Relaxed surfaces of BiLu3O6 (Ia-3)

Miller indices refer to the conventional cell with roughly a = 10.6 Å. A slab's termination, or an adsorbate's site, needn't be the most stable one. Unless it was free, the lattice is the bulk crystal's, which may come from another functional.

A (111) slab (16 Bi, 48 Lu and 96 O atoms), relaxed in r2SCAN:
160
Lattice="14.9149 0 0 7.4575 12.9167 0 0 0 26.5148" pbc="T T F"
O 14.954 2.207 7.699
O 9.349 11.779 7.699
O 20.442 11.847 7.699
O 3.823 1.902 8.05
O 11.357 2.36 8.05
O 7.193 8.655 8.05
Bi 0 0 8.339
O 7.297 2.295 8.31
O 9.279 5.172 8.31
O 12.892 5.162 8.344
O 5.796 5.45 8.31
O 18.913 8.584 8.344
O 12.94 12.087 8.344
Bi 7.469 0.043 8.573
Lu 9.377 2.999 8.629
Lu 5.366 3.297 8.629
Bi 3.76 6.427 8.573
Bi 11.144 6.447 8.573
Lu 7.629 6.621 8.629
Lu 11.526 0.231 8.656
Lu 1.895 2.82 8.656
Lu 8.952 9.866 8.656
Lu 13.287 3.097 8.774
Lu 20.505 9.958 8.774
Lu 10.953 12.779 8.774
Lu 14.584 6.324 9.141
Lu 17.061 9.469 9.141
Lu 13.099 10.041 9.141
O 16.465 7.358 9.22
O 13.054 7.895 9.22
O 15.225 10.58 9.22
O 9.559 0.841 9.473
O 3.406 4.218 9.473
O 15.312 4.272 9.51
O 9.407 7.858 9.473
O 10.959 10.437 9.51
O 18.474 11.124 9.51
O 13.125 0.978 9.784
O 1.742 1.061 9.784
O 7.505 10.877 9.784
O 5.728 3.156 10.723
O 9.318 3.382 10.723
O 7.327 6.378 10.723
O 7.149 0.075 10.761
O 11.275 6.154 10.761
O 3.948 6.688 10.761
O 12.903 3.496 11.037
O 20.351 9.426 11.037
O 11.491 12.911 11.037
O 14.648 6.624 11.263
O 16.769 9.374 11.263
O 13.327 9.836 11.263
Lu 9.125 1.227 11.542
Lu 3.957 4.401 11.542
Lu 9.29 7.289 11.542
Lu 16.789 7.181 11.568
Lu 12.74 7.704 11.568
Lu 15.217 10.949 11.568
Bi 14.913 4.224 11.752
Bi 7.457 4.306 11.813
Bi 11.117 10.806 11.752
Bi 18.715 10.803 11.752
Lu 2.089 0.908 11.89
Lu 5.584 1.289 11.872
Lu 13.084 1.355 11.89
Lu 11.007 4.191 11.872
Lu 5.782 7.437 11.872
Lu 7.199 10.653 11.89
O 15.156 2.027 12.285
O 9.092 11.694 12.285
O 20.496 12.112 12.285
O 11.019 1.925 12.362
O 3.615 2.411 12.362
O 7.738 8.58 12.362
O 17.083 5.158 12.518
O 10.84 8.46 12.518
O 16.821 12.216 12.518
O 7.551 2.138 12.799
O 5.533 5.309 12.799
O 9.288 5.47 12.799
O 13.084 7.446 13.716
O 16.839 7.608 13.716
O 14.822 10.779 13.716
O 5.551 0.701 13.997
O 11.532 4.457 13.997
O 5.289 7.759 13.997
O 1.877 0.804 14.23
O 13.28 1.223 14.23
O 14.634 4.336 14.153
O 18.757 10.505 14.153
O 7.216 10.889 14.23
O 11.353 10.992 14.153
Lu 15.173 2.264 14.625
Lu 16.59 5.48 14.643
Lu 11.366 8.726 14.643
Lu 9.289 11.561 14.625
Lu 16.789 11.627 14.643
Lu 20.283 12.008 14.625
Bi 14.915 8.611 14.702
Bi 3.658 2.114 14.763
Bi 11.256 2.111 14.763
Bi 7.459 8.692 14.763
Lu 7.156 1.968 14.947
Lu 9.633 5.213 14.947
Lu 5.584 5.736 14.947
Lu 13.083 5.627 14.973
Lu 18.415 8.516 14.973
Lu 13.247 11.69 14.973
O 9.045 3.081 15.252
O 5.603 3.543 15.252
O 7.724 6.293 15.252
O 10.882 0.005 15.478
O 2.021 3.49 15.478
O 9.469 9.421 15.478
O 18.425 6.229 15.754
O 15.045 6.539 15.792
O 11.097 6.763 15.754
O 13.055 9.534 15.792
O 16.644 9.76 15.792
O 15.223 12.842 15.754
O 14.867 2.04 16.731
O 9.248 11.938 16.731
O 20.63 11.856 16.731
O 3.898 1.792 17.005
O 11.414 2.48 17.005
O 12.965 5.059 17.041
O 7.061 8.645 17.005
O 18.966 8.699 17.041
O 12.813 12.076 17.041
O 7.147 2.336 17.295
O 9.318 5.021 17.295
O 5.907 5.559 17.295
Lu 9.273 2.876 17.374
Lu 5.311 3.448 17.374
Lu 7.788 6.593 17.374
Lu 11.419 0.138 17.74
Lu 1.867 2.958 17.74
Lu 9.086 9.82 17.74
Lu 13.421 3.051 17.859
Lu 14.743 6.296 17.885
Bi 11.229 6.47 17.941
Bi 18.612 6.489 17.941
Lu 17.006 9.62 17.885
Lu 12.996 9.918 17.885
Lu 20.477 10.097 17.859
Lu 10.847 12.685 17.859
Bi 14.904 12.874 17.941
Bi 0 0 18.176
O 9.433 0.829 18.17
O 3.459 4.333 18.17
O 16.576 7.467 18.204
O 13.093 7.745 18.204
O 9.48 7.754 18.17
O 15.076 10.622 18.204
O 15.179 4.261 18.465
O 11.016 10.557 18.465
O 18.55 11.015 18.465
O 1.931 1.069 18.816
O 13.024 1.137 18.816
O 7.418 10.71 18.816
